Relaxed structures from a DFT study of Cu on Co's site in CoSi (P213)

They can include metastable forms and reference structures, such as a clean host or a free molecule. Learned potentials proposed many of the starting structures, and made any amorphous part.

A periodic cell (Co63CuSi64), relaxed in PBEsol:
128
Lattice="0 8.7707 8.7707 8.7707 0 8.7707 8.7707 8.7707 0" pbc="T T T"
Co 5.023 5.029 0.639
Cu 0.656 0.66 0.658
Co 8.138 7.245 1.532
Co 3.752 2.848 1.551
Co 5.936 3.749 2.834
Co 1.549 3.756 2.847
Co 5.925 8.122 2.839
Co 10.319 8.17 2.792
Si 5.069 5.893 2.88
Si 9.46 10.317 2.962
Si 3.701 3.704 3.702
Co 2.833 5.939 3.748
Co 7.218 5.946 3.739
Si 8.082 8.091 3.692
Co 7.212 10.324 3.748
Co 2.845 1.553 3.754
Co 5.026 0.641 5.025
Co 0.638 5.026 5.028
Co 5.026 5.029 5.028
Co 9.408 5.03 5.023
Co 5.021 9.411 5.029
Co 9.412 9.404 5.038
Si 5.89 2.882 5.071
Si 5.887 7.265 5.075
Si 10.273 7.265 5.073
Si 10.283 11.656 5.087
Co 3.746 2.836 5.938
Co 8.119 2.841 5.926
Si 2.878 5.073 5.891
Si 7.262 5.076 5.889
Co 3.737 7.222 5.945
Co 8.127 7.219 5.934
Co 12.512 7.217 5.936
Si 7.261 9.456 5.894
Si 11.655 9.457 5.898
Co 8.129 11.601 5.937
Co 5.943 3.74 7.22
Co 10.321 3.749 7.213
Co 1.531 8.141 7.244
Co 5.932 8.13 7.217
Co 10.32 8.13 7.218
Co 14.701 8.135 7.211
Co 5.934 12.515 7.216
Co 10.321 12.515 7.222
Si 5.073 5.89 7.263
Si 9.452 5.895 7.262
Si 5.071 10.277 7.263
Si 9.455 10.277 7.27
Si 13.844 10.28 7.263
Si 9.45 14.654 7.264
Co 7.242 1.533 8.139
Si 8.088 3.694 8.084
Co 2.838 5.928 8.121
Co 7.216 5.936 8.129
Co 11.598 5.938 8.131
Si 3.69 8.085 8.09
Si 8.081 8.084 8.082
Si 12.462 8.083 8.081
Co 7.216 10.323 8.128
Co 11.603 10.324 8.131
Si 8.079 12.466 8.081
Si 12.471 12.466 8.083
Co 7.209 14.704 8.133
Co 2.791 10.322 8.169
Co 5.027 5.024 9.41
Co 9.4 5.04 9.413
Co 5.037 9.415 9.402
Co 9.409 9.412 9.411
Co 13.787 9.416 9.404
Co 9.402 13.79 9.414
Si 10.314 2.963 9.461
Si 5.892 7.264 9.454
Si 10.273 7.271 9.457
Si 14.65 7.266 9.452
Si 10.275 11.648 9.459
Si 5.897 11.658 9.455
Si 14.665 11.651 9.451
Si 10.286 15.968 9.457
Co 8.167 2.794 10.32
Si 7.262 5.075 10.275
Si 11.653 5.089 10.285
Co 3.746 7.215 10.322
Co 8.127 7.219 10.322
Co 12.512 7.224 10.323
Si 2.96 9.463 10.316
Si 7.268 9.458 10.275
Si 11.644 9.46 10.277
Si 15.965 9.459 10.287
Co 8.129 11.606 10.323
Co 12.517 11.604 10.322
Si 7.261 13.847 10.279
Si 11.655 13.834 10.276
Co 5.935 8.132 11.6
Co 10.321 8.132 11.605
Si 9.457 10.278 11.646
Co 10.32 12.52 11.603
Co 14.715 12.512 11.595
Si 9.449 14.668 11.65
Si 13.842 14.66 11.648
Si 9.454 5.9 11.656
Si 5.086 10.286 11.655
Si 13.831 10.278 11.656
Co 7.214 5.937 12.514
Si 8.08 8.083 12.464
Si 12.463 8.084 12.472
Co 7.221 10.324 12.514
Co 11.601 10.323 12.518
Si 8.081 12.474 12.465
Si 12.466 12.469 12.468
Si 16.846 12.477 12.471
Co 11.593 14.718 12.51
Si 12.47 16.85 12.475
Si 10.277 7.264 13.845
Co 9.413 9.406 13.788
Si 14.657 11.65 13.844
Si 10.275 11.658 13.832
Co 13.79 13.793 13.792
Si 14.658 16.034 13.839
Co 8.132 7.213 14.703
Si 7.263 9.453 14.652
Si 11.648 9.452 14.666
Co 12.509 11.596 14.716
Si 11.646 13.845 14.658
Si 16.031 13.84 14.659
Si 9.456 10.289 15.966
Si 13.837 14.661 16.032
Si 12.474 12.473 16.848
Si 16.832 16.836 16.834
